Crystal record: Ba2Ca2SiGeTe8 (Pm)

Ba2Ca2SiGeTe8 was built from BaCaGeS4 (P21/m; itself a constructed crystal) by replacing 50% of the Ge by Si in an ordered pattern, then replacing S by Te.

HSE06: hybrid DFT (our DFT code), gave the structure
G0W0@r2SCAN: many-body GW (VASP), at the HSE06 geometry

Computing times, on virtual CPUs of a shared AMD EPYC server
Method | k-points | One run
HSE06 (our DFT code) | 3×3×2 | 1.9 min on 2 CPUs
r2SCAN (our DFT code) | 4×4×3 | 85 s on 2 CPUs
r2SCAN+rVV10 (VASP) | 4×4×3 | not given
DD-RSH-CAM (VASP) | 2×2×2 | not given
G0W0@r2SCAN (VASP) | 2×2×2 | not given
evGW0@r2SCAN (VASP) | 2×2×1 | not given
One run is the wall time to compute the 14-atom cell from scratch, at fixed geometry with those k-points, plus any analysis of its bands, orbitals and charges, which differs between methods. One run of DD-RSH-CAM (VASP) leaves out the run for its permittivity. Semilocal runs correct the energies, forces and stresses of HSE06 (our DFT code) for a coarse k-mesh, and a single run's time leaves them out.

A machine-learned potential finds that this structure, once disturbed, distorts and gains at least 14 meV per atom. The G0W0@r2SCAN gap is rough, as its basis and k-mesh aren't fully converged. Spin-orbit coupling is left out of the properties listed below, though the crystal holds Te. The HSE06 k-mesh is coarse, which can put its gap about 0.05 eV off.

Property | Method and value
Band gap (eV) | HSE06 gives 1.16, G0W0@r2SCAN gives 1.60
Formation energy (eV/atom) | HSE06 gives −1.112
Volume per atom (Å³) | HSE06 gives 35.57

In HSE06 the gap is indirect. The self-consistent evGW0@r2SCAN in the program VASP gives a band gap of 1.67 eV. PBEsol in our DFT code disagrees on the band gap, giving 0.27 eV. LDA in the program GPAW disagrees on the band gap, giving 0.40 eV.

At 0 K, HSE06 finds it unstable, with imaginary vibration at the zone centre (down to 49i cm⁻¹).

The crystal is monoclinic, Pm (No. 6), with a = 7.453 Å, b = 7.628 Å, c = 9.166 Å, β = 107.1°. Its sites are Te 1a (0.904, 0, 0.629), 1b (0.092, 1/2, 0.377), 1a (0.924, 0, 0.088), 1b (0.072, 1/2, 0.905), 2c (0.507, 0.241, 0.231), 2c (0.499, 0.253, 0.770); Ca 1a (0.258, 0, 0.939), 1b (0.745, 1/2, 0.061); Si 1a (0.723, 0, 0.819); Ge 1b (0.277, 1/2, 0.181); Ba 1a (0.258, 0, 0.442), 1b (0.736, 1/2, 0.557).